Relaxed structures from a DFT study of interstitial H near the interface of amorphous HfO2 on amorphous InGa3Zn2O8

They can include metastable forms and reference structures, such as a clean host or a free molecule. Learned potentials proposed many of the starting structures, and made any amorphous part.

A periodic cell (Ga60HHf80In20O320Zn40, net moment 1 μB), relaxed in HSE06:
521
Lattice="11 11 0 -11 11 0 0 0 25.96" pbc="T T T"
O -4.754 8.405 0.01
O 6.257 8.394 0.012
Ga 0.853 4.833 0.155
Ga 0.859 15.862 0.165
O 0.639 1.338 0.405
O 0.63 12.354 0.408
Ga -9.214 9.387 0.576
Ga 1.787 9.357 0.563
O 4.496 5.748 0.737
O -6.704 10.991 0.674
O 4.28 10.991 0.664
O 4.491 16.749 0.734
O 0.487 8.076 0.829
O -0.744 5.834 0.924
O -7.589 8.462 0.909
O 3.427 8.462 0.912
O -0.727 16.873 0.935
O 0.418 19.161 0.877
Zn -6.237 12.891 1.01
Zn 4.758 12.893 0.985
In -1.242 2.42 1.103
In -1.253 13.463 1.121
O -3.291 9.973 1.282
O 7.72 9.955 1.287
O 1.811 5.504 1.644
O -3.823 5.846 1.685
Zn 7.294 11.841 1.685
Zn -3.708 11.856 1.695
O 1.808 16.532 1.653
O -3.832 16.86 1.715
Zn -3.929 7.963 1.763
Zn 7.058 7.979 1.791
In -1.229 9.819 1.825
In 9.778 9.776 1.85
O -9.951 10.388 1.982
O 1.021 10.371 1.952
Ga -6.507 9.778 2.099
Ga 4.481 9.777 2.094
O -4.782 13.636 2.146
O 6.207 13.618 2.137
Zn -5.316 15.588 2.072
Zn 5.69 15.579 2.065
Ga 0.497 6.765 2.246
Ga -9.598 12.292 2.158
Ga 1.394 12.297 2.151
O -7.85 13.026 2.208
O 3.142 13.035 2.184
O -1.991 7.794 2.335
Ga 0.49 17.788 2.26
O 0.584 3.018 2.407
O 0.58 14.039 2.412
In 3.45 17.771 2.446
O -2.021 18.772 2.401
O -2.101 3.718 2.537
Ga -2.112 5.605 2.514
In 3.449 6.766 2.452
O 9.349 11.837 2.476
O -1.668 11.874 2.485
O -2.089 14.759 2.575
Ga -2.128 16.652 2.563
Zn 2.601 3.849 2.696
Zn 2.593 14.851 2.698
O -5.792 8.08 2.849
O 5.203 8.086 2.866
O 5.771 11.046 2.974
O -5.232 11.062 2.983
O 1.702 7.848 3.133
O 1.708 18.857 3.137
O 4.207 4.912 3.369
O 4.207 15.911 3.36
O -0.418 5.786 3.53
O -7.654 10.156 3.497
O 3.321 10.184 3.47
Zn -3.471 13.921 3.619
Zn 7.542 13.875 3.605
O -0.416 16.818 3.555
Ga -9.49 9.656 3.748
Ga 1.492 9.655 3.724
Zn -6.968 12.005 3.73
Zn 4.049 12.021 3.7
Ga 0.144 4.065 3.891
Ga 0.128 15.086 3.894
O -0.73 9.656 3.982
O -0.728 20.625 4.003
O -9.836 11.748 4.113
O 1.147 11.776 4.082
O -2.827 6.058 4.271
O -2.816 17.048 4.343
In -1.977 7.967 4.475
Ga -4.275 10.653 4.473
Ga 6.739 10.652 4.464
In -0.937 11.809 4.511
In 10.08 11.775 4.515
O 1.877 4.279 4.565
O 1.868 15.295 4.572
In -1.963 18.951 4.562
Ga -5.582 7.885 4.703
Ga 5.43 7.883 4.714
O -3.931 8.887 4.677
O 7.08 8.889 4.701
O 3.457 6.902 4.869
O 8.019 11.962 4.94
O 3.463 17.905 4.864
O -0.774 2.958 5.036
O -2.993 11.952 4.966
O -0.774 14.001 5.072
O -4.404 14.584 5.115
O 6.598 14.58 5.078
Ga 3.448 16.06 5.145
Ga 3.439 5.06 5.158
O -7.328 12.935 5.317
O 3.676 13.003 5.255
Ga -3.792 5.208 5.531
O 1.579 9.293 5.57
Ga -3.796 16.208 5.6
O 1.585 20.287 5.6
O -5.114 6.448 5.707
O 5.873 6.447 5.729
O -5.161 11.217 5.984
O 5.849 11.262 5.954
In 1.883 12.336 5.998
Ga 2.732 8.025 6.104
In -9.115 12.239 6.054
Ga 2.743 19.015 6.118
Zn -5.951 13.919 6.177
Zn 5.059 13.934 6.162
O -6.458 8.693 6.333
O 4.538 8.712 6.319
O -1.291 7.914 6.43
O -1.275 18.866 6.533
O -0.212 0.31 6.59
O -0.2 11.369 6.562
Zn -0.025 9.351 6.651
Zn 0.002 20.3 6.733
Ga -0.583 3.403 6.801
O 4.045 4.537 6.833
Ga -3.589 12.08 6.772
Ga 7.435 12.126 6.753
Ga -0.596 14.434 6.844
O 4.045 15.553 6.83
Ga -6.313 10.373 7.118
Ga 4.7 10.408 7.071
O -3.059 5.207 7.244
O 1.012 2.638 7.325
O -0.476 5.15 7.286
O 2.989 11.048 7.338
O 1.051 13.726 7.314
O -3.083 16.203 7.325
Zn -5.35 7.242 7.406
Zn 5.598 7.254 7.417
O -8.027 10.991 7.437
O -0.511 16.159 7.458
O -1.931 2.333 7.584
Ga -1.883 6.629 7.602
O -4.694 13.316 7.571
O -1.92 13.341 7.612
O 6.311 13.347 7.556
O 2.041 7.408 7.684
O 2.028 18.377 7.685
O -2.7 10.767 7.796
O 8.277 10.792 7.794
Ga -1.93 17.638 7.757
O -3.601 7.655 8.219
O 7.357 7.714 8.185
Ga 9.895 11.649 8.221
Ga -1.097 11.657 8.206
Zn 1.063 16.742 8.186
Zn 0.92 5.887 8.263
O 0.377 9.826 8.632
O -5.241 10.38 8.593
O 5.732 10.432 8.575
In -3.333 3.653 8.658
In -3.34 14.601 8.702
O 0.34 20.77 8.711
Ga 4.154 4.644 8.777
Ga -3.565 9.418 8.846
Ga 7.384 9.459 8.822
Ga 2.165 10.363 8.841
Ga 4.197 15.687 8.776
O 4.548 6.649 8.911
O -6.47 6.696 8.881
Zn 1.694 2.634 9.043
Ga -8.871 10.344 8.964
Zn 1.774 13.65 9.024
O -7.303 13.839 9.116
O 3.768 13.881 9.125
O -0.8 6.923 9.19
Zn -5.556 12.522 9.152
Zn 5.455 12.571 9.164
Ga 2.844 7.392 9.416
Ga 2.829 18.397 9.427
O 3.426 9.19 9.489
O 5.996 15.684 9.529
O -1.121 17.95 9.502
O 2.365 5.473 9.587
O -7.577 9.188 9.587
O -5.067 15.538 9.57
O 2.396 16.44 9.585
O 1.957 11.78 9.95
Ga -0.276 8.709 9.995
O -1.072 12 10.045
In 6.376 6.588 10.143
O -2.055 9.34 10.124
O -9.157 11.76 10.053
O 9.892 12.006 10.057
O -3.824 12.973 10.075
O 7.122 13.171 10.102
Ga -0.357 19.682 10.095
In -4.692 6.668 10.178
O 8.838 9.38 10.177
O -2.13 4.206 10.403
O -4.578 8.842 10.47
O 6.36 8.854 10.455
O -2.189 15.1 10.508
O 1.342 7.854 10.576
Ga 4.78 9.901 10.614
O 1.333 18.818 10.567
Ga -1.431 5.896 10.658
Ga -6.147 9.889 10.657
O -6.214 11.705 10.731
O 4.803 11.71 10.736
O 1.149 3.202 10.778
O 1.143 14.13 10.78
Ga -1.63 16.818 10.923
Ga -2.671 11.881 11.005
Ga 8.295 12.106 10.99
O -2.855 6.867 11.151
Zn 0.518 11.469 11.15
In -7.716 13.013 11.154
In 3.329 13.024 11.184
Zn 0.401 0.406 11.31
Ga 1.875 4.851 11.431
Ga 1.851 15.793 11.443
Zn -3.852 14.319 11.546
O 3.581 4.045 11.648
Zn 7.307 14.598 11.592
O 3.583 15.047 11.637
O -0.023 5.369 11.696
Ga -3.05 8.794 11.67
Ga 7.761 9.21 11.675
O -0.02 16.314 11.708
O 5.184 6.666 11.85
O 0.117 9.627 11.832
O -5.895 6.686 11.877
O 0.029 20.551 11.853
In -0.726 14.112 12.012
In -0.648 3.183 12.053
O -3.305 10.658 12.207
O 7.45 10.954 12.165
O 4.396 9.358 12.314
O -6.46 9.403 12.384
Ga 1.234 19.026 12.445
Ga 4.774 5.061 12.502
Ga 1.169 8.077 12.472
O -2.624 13.052 12.502
O 8.457 13.208 12.486
Ga 4.75 16.066 12.526
O -2.46 17.02 12.619
H -3.214 16.419 12.741
O 2.14 6.385 12.791
O 2.124 17.339 12.796
O 0.145 1.431 12.9
O 2.879 12.028 12.946
O 0.068 12.31 12.853
O -8.038 12.051 12.959
O 6.244 15.136 13.015
O -4.705 15.154 12.98
Zn 5.636 8.112 13.117
Zn -5.303 8.08 13.191
O 7.56 8.394 13.231
O 1.389 3.875 13.335
O 1.418 14.827 13.317
O -0.385 7.472 13.413
O -3.398 8.234 13.358
Zn -0.573 10.404 13.47
O -0.329 18.564 13.502
Zn -7.526 10.267 13.623
Zn 3.443 10.263 13.619
Zn -0.706 20.594 13.739
O -1.223 4.222 13.835
Hf 0.261 5.59 13.875
O -1.083 14.988 13.912
Hf 0.222 16.549 13.851
O 2.199 19.631 14.009
Hf 1.708 2.091 14.056
O 2.132 8.634 14.058
Hf -3.551 11.761 14.09
Hf 7.439 11.866 14.105
Hf 1.641 13.066 14.084
O 4.313 5.26 14.33
O 4.278 16.243 14.359
Zn -2.345 18.177 14.36
Zn -2.05 7.534 14.528
Hf 3.204 6.945 14.687
O -2.057 10.634 14.723
O 8.899 10.664 14.65
O -5.205 13.006 14.699
Hf 3.195 17.933 14.697
O 5.777 13.058 14.751
O 4.956 7.952 14.919
O -6.052 7.921 14.975
O 0.484 10.663 15.097
Hf -5.337 14.972 15.07
Hf 5.698 15.033 15.083
O 0.409 21.502 15.056
O -4.869 10.589 15.277
O 6.131 10.639 15.263
O -2.483 13.068 15.347
O 8.583 13.133 15.312
O 1.634 16.72 15.326
O 1.678 5.732 15.353
O 3.3 10.611 15.52
O -7.743 10.654 15.521
O 3.114 13.513 15.508
O -7.775 13.587 15.497
O -3.691 5.045 15.633
O -0.913 5.964 15.634
O -3.692 15.993 15.551
O -0.974 16.911 15.572
O 0.668 1.955 15.785
Hf -1.865 4.108 15.803
O 0.535 13.07 15.787
Hf -1.872 15.028 15.808
Hf 10.023 11.773 16.013
O -3.04 18.888 16.049
Hf -1.015 11.791 16.103
Hf -6.351 11.972 16.111
Hf 4.621 11.988 16.113
O -3.008 7.894 16.157
Hf -9.374 9.417 16.173
Hf 1.608 9.425 16.163
Hf -4.814 8.825 16.438
Hf 6.178 8.853 16.402
O 2.771 7.678 16.594
O 2.763 18.665 16.598
O 0.029 19.049 16.734
O 0.033 8.087 16.753
O -0.009 4.034 16.973
O -0.048 15.063 17.023
Hf 0.689 6.169 17.079
O -5.565 14.934 17.061
O 5.412 14.94 17.076
Hf 0.652 17.141 17.052
Hf 1.911 2.954 17.156
Hf 1.856 13.945 17.173
O 5.507 7.157 17.523
O 10.064 10.34 17.456
O -0.925 10.356 17.531
O -5.477 7.146 17.571
O -5.013 12.182 17.618
O 5.957 12.179 17.618
O -2.522 4.232 17.728
O -2.558 15.241 17.719
Hf -1.855 19.442 17.678
O -1.377 1.784 17.825
Hf -4.135 5.565 17.84
Hf -1.848 8.459 17.762
Hf -4.157 16.577 17.81
O -3.516 9.635 17.933
O 7.487 9.631 17.878
O -6.06 9.678 17.899
O 4.953 9.677 17.92
O -8.864 10.085 17.914
O 2.166 10.079 17.903
O -7.46 12.816 17.871
O -1.429 12.819 17.873
O 3.505 12.832 17.888
O 2.184 4.806 18.001
O 2.16 15.809 17.987
Hf -7.284 8.035 18.447
Hf 3.71 8.043 18.439
O 1.125 1.807 18.612
O 1.068 12.757 18.6
O -2.747 17.814 18.641
O -2.743 6.798 18.693
Hf -5.695 13.799 18.824
Hf 5.284 13.792 18.826
Hf -0.89 3.587 18.875
O -0.227 5.699 18.892
Hf -0.936 14.631 18.901
O -0.242 16.732 18.899
O 1.681 7.476 18.99
O 1.691 18.493 18.998
Hf -4.573 10.902 19.217
Hf 6.402 10.883 19.194
Hf 10.066 11.366 19.211
Hf -0.908 11.418 19.257
Hf -8.308 11.479 19.321
Hf 2.677 11.466 19.329
O -4.897 15.724 19.442
O 6.14 15.681 19.474
O -0.862 19.415 19.509
O -0.851 8.369 19.561
O 3.854 17.377 19.647
O 3.858 6.402 19.655
O 6.92 13.048 19.803
O -4.062 13.07 19.815
Hf 1.795 5.586 19.92
Hf 1.787 16.605 19.909
O -6.348 11.914 19.985
O 4.629 11.908 19.989
O -7.703 9.389 20.086
O 3.275 9.382 20.094
O -2.619 10.783 20.112
O 8.354 10.764 20.081
O 0.784 10.743 20.173
O -10.227 10.766 20.168
O 0.751 3.869 20.34
O -2.087 4.466 20.278
O 0.739 14.886 20.323
O -2.129 15.515 20.271
O -1.099 2.025 20.408
Hf -1.528 6.454 20.449
O -6.803 14.414 20.435
O 4.185 14.417 20.439
Hf -1.54 17.497 20.427
Hf 0.972 8.733 20.508
O -1.125 13.074 20.462
Hf 0.965 19.75 20.487
O -4.847 9.722 20.916
O 6.13 9.724 20.916
O 2.361 12.574 21.147
Hf 4.743 5.301 21.185
O -8.607 12.546 21.151
Hf 4.729 16.299 21.199
O 0.419 6.747 21.266
O -2.922 7.659 21.33
Hf -3.389 14.257 21.289
Hf 7.573 14.272 21.252
O 0.406 17.781 21.254
O -2.957 18.666 21.303
Hf 0.58 2.226 21.497
Hf 0.568 13.284 21.537
O 2.673 5.581 21.744
O 2.655 16.592 21.739
Hf -2.885 9.606 21.796
Hf 8.084 9.612 21.781
Hf -6.614 9.042 21.869
Hf 4.37 9.031 21.872
O -0.721 9.451 21.932
O -0.756 20.438 21.915
O -4.375 4.907 22.002
O -5.722 7.168 22
O 5.282 7.164 22.008
Hf -6.772 12.989 22.009
Hf 4.204 12.989 22.007
O -4.363 15.897 21.99
O 2.282 8.415 22.142
O 2.28 19.436 22.127
O -1.875 5.704 22.509
O 4.234 10.949 22.533
O -6.726 10.954 22.54
O -4.762 13.146 22.518
O 6.209 13.148 22.505
O -1.869 16.722 22.486
O -2.312 2.775 22.881
O -2.29 13.8 22.93
O -6.757 14.953 22.903
O 4.219 14.958 22.902
Hf -3.774 17.672 22.944
Hf -3.776 6.68 22.953
O 0.492 3.408 23.108
Hf 1.63 6.747 23.071
O 0.486 14.462 23.134
Hf 1.632 17.773 23.062
O 0.426 0.9 23.229
O 0.421 11.931 23.245
O -3.878 8.729 23.441
O 7.144 8.711 23.452
O -2.324 10.721 23.484
O 8.642 10.742 23.46
Hf -0.329 10.135 23.737
Hf -0.372 21.134 23.711
Hf -1.308 4.295 23.801
Hf -1.329 15.36 23.845
O 0.345 8.191 23.97
O -6.754 8.914 24.018
O 4.25 8.913 24.021
O -7.819 12.695 24.02
O 3.161 12.699 24.03
O 0.358 19.218 23.981
O 3.091 6.342 24.411
Hf -3.898 13.227 24.423
Hf 7.096 13.214 24.393
O 3.087 17.352 24.402
O 0.29 5.767 24.486
O -5.231 5.968 24.47
O 5.778 5.967 24.471
O 0.3 16.797 24.495
Hf -7.057 10.852 24.572
Hf 3.921 10.851 24.566
Hf 1.28 2.134 24.668
O -4.897 11.317 24.719
O 6.078 11.315 24.701
Hf 1.266 13.17 24.681
O -2.557 17.678 24.738
Hf 4.132 4.476 24.778
O -2.596 6.744 24.754
Hf 4.133 15.484 24.78
O -2.975 3.977 24.959
O -9.055 10.332 24.992
O 1.913 10.302 24.973
O -2.988 14.991 24.995
Hf -3.504 9.917 25.117
Hf 7.483 9.924 25.118
Hf -0.817 7.347 25.379
Hf 4.613 7.449 25.363
Hf -6.394 7.454 25.364
O -5.585 14.011 25.418
O 5.42 14.016 25.401
Hf -0.814 18.365 25.38
O -0.334 3.472 25.511
O 2.319 3.803 25.455
O -1.388 9.42 25.495
O -0.337 14.508 25.533
O 2.321 14.823 25.47
O -1.426 20.412 25.457
Zn -3.767 5.508 25.777
Zn -3.78 16.529 25.806
O 8.213 12.349 25.891
O -2.772 12.378 25.911
